Relaxed structures: Immm K2PtS2(011) on Fd-3m Ge(100)

3 cells of K2PtS2(011) on 4 of Ge(100), with [3-11] along [011]; the film is strained by +4.5% and −3.1% in the plane and −0.2% along its normal. The learned potential PET-MAD placed the film on the substrate, for up to three pairs of terminations. DFT then relaxed up to 6 Å on each side of the interface, with the rest of the substrate held and the rest of the film rigid, and the same atoms of each slab alone.

The interface (64 Ge, 8 H, 24 K, 12 Pt and 24 S atoms), relaxed in r2SCAN+rVV10:
132
Lattice="8.0016 0 0 0 8.0016 0 0 0 57.6" pbc="T T F"
H 1.194 2.016 6.598
H 2.812 2.007 6.603
H 5.195 2.016 6.598
H 6.813 2.007 6.603
H 1.194 6.016 6.598
H 2.812 6.008 6.603
H 5.195 6.016 6.598
H 6.813 6.008 6.603
Ge 0.005 2.009 7.542
Ge 4.006 2.009 7.542
Ge 0.005 6.01 7.542
Ge 4.006 6.01 7.542
Ge 0.003 0.008 8.92
Ge 4.004 0.008 8.92
Ge 0.003 4.009 8.92
Ge 4.004 4.009 8.92
Ge 2.004 0.005 10.329
Ge 6.004 0.005 10.329
Ge 2.004 4.005 10.329
Ge 6.004 4.005 10.329
Ge 2.001 2.005 11.749
Ge 6.002 2.005 11.749
Ge 2.001 6.005 11.749
Ge 6.002 6.005 11.749
Ge 0 2 13.166
Ge 4.001 2 13.166
Ge 0 6.001 13.166
Ge 4.001 6.001 13.166
Ge 0 0 14.581
Ge 4.001 0 14.581
Ge 0 4.001 14.581
Ge 4.001 4.001 14.581
Ge 2 0 15.995
Ge 6.001 0 15.995
Ge 2 4.001 15.995
Ge 6.001 4.001 15.995
Ge 2 2 17.41
Ge 6.001 2 17.41
Ge 2 6.001 17.41
Ge 6.001 6.001 17.41
Ge 0 2 18.824
Ge 4.001 2 18.824
Ge 0 6.001 18.824
Ge 4.001 6.001 18.824
Ge 0 0 20.239
Ge 4.001 0 20.239
Ge 0 4.001 20.239
Ge 4.001 4.001 20.239
Ge 2 0 21.653
Ge 6.001 0 21.653
Ge 2 4.001 21.653
Ge 6.001 4.001 21.653
Ge 2 2 23.068
Ge 6.001 2 23.068
Ge 2 6.001 23.068
Ge 6.001 6.001 23.068
Ge 0.015 1.979 24.43
Ge 7.986 6.022 24.44
Ge 3.997 1.992 24.551
Ge 4.008 6.024 24.557
Ge 7.979 3.994 25.769
Ge 7.996 0.007 25.857
Ge 4.015 4.005 25.995
Ge 3.99 0.013 26.063
Ge 1.905 3.929 27.27
Ge 6.099 4.094 27.341
Ge 6.085 0.01 27.4
Ge 1.906 0.053 27.42
Ge 1.079 5.915 28.473
Ge 6.881 2.087 28.598
Ge 1.402 2.065 28.761
Ge 6.576 6.041 28.751
K 3.576 3.195 30.677
K 0.701 0.227 31.075
S 6.529 2.489 31.13
S 1.282 5.308 31.205
S 3.841 7.967 31.357
K 6.093 5.551 31.635
Pt 0.439 3.364 32.39
Pt 5.712 0.732 32.569
Pt 3.065 6.098 32.599
S 7.64 1.574 33.775
S 2.239 4.147 33.754
S 4.877 6.96 33.963
K 2.724 1.1 34.259
K 5.388 3.649 34.383
K 0.15 6.402 34.377
K 6.123 0.359 36.453
K 0.789 3.027 36.453
K 3.456 5.694 36.453
S 3.919 2.562 36.989
S 6.586 5.229 36.989
S 1.252 7.896 36.989
Pt 3.213 0.6 38.191
Pt 5.881 3.267 38.191
Pt 0.546 5.934 38.191
S 5.174 1.306 39.393
S 7.841 3.973 39.393
S 2.507 6.64 39.393
K 0.3 0.842 39.93
K 2.967 3.509 39.93
K 5.635 6.176 39.93
K 3.71 0.106 42.066
K 6.377 2.773 42.066
K 1.043 5.44 42.066
S 1.505 2.308 42.602
S 4.173 4.975 42.602
S 6.84 7.642 42.602
Pt 0.8 0.346 43.803
Pt 3.467 3.013 43.803
Pt 6.135 5.68 43.803
S 2.761 1.052 45.006
S 5.428 3.719 45.006
S 0.094 6.387 45.006
K 5.888 0.588 45.543
K 0.554 3.255 45.543
K 3.221 5.923 45.543
K 3.912 2.56 47.631
K 6.579 5.227 47.631
K 1.245 7.894 47.631
S 7.039 2.099 48.178
S 1.704 4.766 48.178
S 4.372 7.433 48.178
Pt 6.326 0.145 49.385
Pt 0.991 2.813 49.385
Pt 3.658 5.48 49.385
S 0.248 0.893 50.614
S 2.915 3.561 50.614
S 5.582 6.228 50.614
K 3.331 0.478 51.022
K 5.998 3.146 51.022
K 0.663 5.813 51.022

The strained slab of Immm K2PtS2(011) alone (24 K, 12 Pt and 24 S atoms), relaxed in r2SCAN+rVV10:
60
Lattice="8.0016 0 0 0 8.0016 0 0 0 33.6" pbc="T T F"
K 0.619 0.551 6.797
K 3.286 3.218 6.796
K 5.954 5.885 6.796
S 3.703 0.135 7.166
S 6.37 2.802 7.166
S 1.035 5.469 7.166
Pt 5.631 0.873 8.399
Pt 0.297 3.54 8.399
Pt 2.964 6.207 8.399
S 7.583 1.589 9.613
S 2.248 4.256 9.613
S 4.916 6.923 9.613
K 2.716 1.123 10.159
K 5.383 3.79 10.159
K 0.048 6.457 10.159
K 6.083 0.423 12.256
K 0.748 3.091 12.256
K 3.416 5.758 12.256
S 3.878 2.626 12.792
S 6.545 5.293 12.792
S 1.211 7.96 12.792
Pt 3.173 0.663 13.993
Pt 5.84 3.331 13.993
Pt 0.506 5.998 13.993
S 5.134 1.37 15.195
S 7.801 4.037 15.195
S 2.466 6.704 15.195
K 0.26 0.906 15.732
K 2.927 3.573 15.732
K 5.594 6.24 15.732
K 3.669 0.17 17.869
K 6.337 2.837 17.869
K 1.002 5.504 17.869
S 1.465 2.372 18.404
S 4.132 5.039 18.404
S 6.799 7.706 18.404
Pt 0.76 0.41 19.605
Pt 3.427 3.077 19.605
Pt 6.094 5.744 19.605
S 2.72 1.116 20.808
S 5.388 3.783 20.808
S 0.053 6.45 20.808
K 5.848 0.652 21.345
K 0.514 3.319 21.345
K 3.181 5.986 21.345
K 3.872 2.624 23.433
K 6.539 5.291 23.433
K 1.204 7.958 23.433
S 6.998 2.163 23.98
S 1.664 4.83 23.98
S 4.331 7.497 23.98
Pt 6.285 0.209 25.187
Pt 0.951 2.877 25.187
Pt 3.618 5.544 25.187
S 0.207 0.957 26.416
S 2.874 3.625 26.416
S 5.542 6.292 26.416
K 3.29 0.542 26.825
K 5.957 3.21 26.825
K 0.623 5.877 26.825
